Relaxed surfaces of Ta3Au2 (I4/mmm)

Miller indices refer to the conventional cell with roughly a = 3.4 Å, c = 15.3 Å. A slab's termination, or an adsorbate's site, needn't be the most stable one. Unless it was free, the lattice is the bulk crystal's, which may come from another functional.

A (001) slab (4 Au and 6 Ta atoms), relaxed in r2SCAN+rVV10:
10
Lattice="3.3688 0 0 0 3.3688 0 0 0 28.6564" pbc="T T F"
Au 0 0 7.466
Ta 1.684 1.684 8.987
Ta 0 0 10.506
Ta 1.684 1.684 12.059
Au 0 0 13.561
Au 1.684 1.684 15.096
Ta 0 0 16.598
Ta 1.684 1.684 18.15
Ta 0 0 19.669
Au 1.684 1.684 21.19

A (110) slab (12 Au and 18 Ta atoms), relaxed in r2SCAN+rVV10:
30
Lattice="4.7642 0 0 -2.3821 7.6517 0 0 0 26.8105" pbc="T T F"
Au 0 3.001 7.37
Au 2.382 4.65 7.37
Ta 2.382 1.459 7.505
Ta 0 6.193 7.505
Ta 0 0 7.603
Ta 0 1.583 9.807
Au 2.382 3.05 9.818
Au 0 4.602 9.818
Ta 2.382 6.069 9.807
Ta 2.382 0 9.863
Ta 0 0 12.204
Ta 2.382 1.562 12.229
Au 0 3.056 12.214
Au 2.382 4.596 12.214
Ta 0 6.09 12.229
Ta 2.382 0 14.606
Ta 0 1.562 14.582
Au 2.382 3.056 14.596
Au 0 4.596 14.596
Ta 2.382 6.09 14.582
Ta 0 0 16.948
Ta 2.382 1.583 17.004
Au 0 3.05 16.992
Au 2.382 4.602 16.992
Ta 0 6.069 17.004
Ta 2.382 0 19.208
Ta 0 1.459 19.306
Ta 2.382 6.193 19.306
Au 2.382 3.001 19.44
Au 0 4.65 19.44

A (112) slab (12 Au and 18 Ta atoms), relaxed in r2SCAN+rVV10:
30
Lattice="4.7642 0 0 0 8.014 0 0 0 28.0868" pbc="T T F"
Au 0 3.861 7.534
Ta 2.382 5.301 8.051
Ta 0 6.604 8.55
Ta 2.382 0.021 8.864
Au 0 1.461 9.015
Au 2.382 2.955 9.59
Ta 0 4.404 10.169
Ta 2.382 5.904 10.689
Ta 0 7.441 11.113
Au 2.382 0.818 11.535
Au 0 2.267 11.959
Ta 2.382 3.691 12.423
Ta 0 5.189 12.916
Ta 2.382 6.675 13.403
Au 0 0.087 13.829
Au 2.382 1.554 14.258
Ta 0 2.98 14.683
Ta 2.382 4.466 15.171
Ta 0 5.965 15.664
Au 2.382 7.388 16.127
Au 0 0.824 16.552
Ta 2.382 2.215 16.974
Ta 0 3.751 17.398
Ta 2.382 5.251 17.918
Au 0 6.7 18.497
Au 2.382 0.181 19.072
Ta 0 1.621 19.223
Ta 2.382 3.051 19.537
Ta 0 4.354 20.036
Au 2.382 5.794 20.553

A (114) slab (12 Au and 18 Ta atoms), relaxed in r2SCAN+rVV10:
30
Lattice="4.7642 0 0 2.3821 9.0137 0 0 0 28.2375" pbc="T T F"
Au 2.383 1.55 7.623
Ta 4.765 2.82 8.507
Ta 2.383 3.958 9.293
Au 4.762 0.17 9.484
Ta 4.764 5.252 9.946
Ta 2.381 1.45 10.327
Au 2.382 6.603 10.423
Ta 4.764 2.733 11.189
Au 4.765 7.889 11.326
Ta 2.382 4.097 11.977
Ta 4.764 0.131 12.275
Au 4.764 5.34 12.716
Ta 2.382 1.469 13.129
Au 2.382 6.629 13.451
Ta 4.764 2.773 14.015
Ta 4.764 7.9 14.223
Au 2.382 4.045 14.787
Ta 4.764 0.191 15.109
Au 4.764 5.334 15.522
Ta 2.382 1.529 15.963
Ta 2.382 6.576 16.261
Au 4.764 2.785 16.911
Ta 4.764 7.941 17.048
Au 2.382 4.071 17.814
Ta 4.765 0.21 17.91
Ta 4.764 5.421 18.291
Au 2.384 1.49 18.753
Ta 2.381 6.715 18.945
Ta 4.763 7.853 19.73
Au 4.764 0.109 20.614
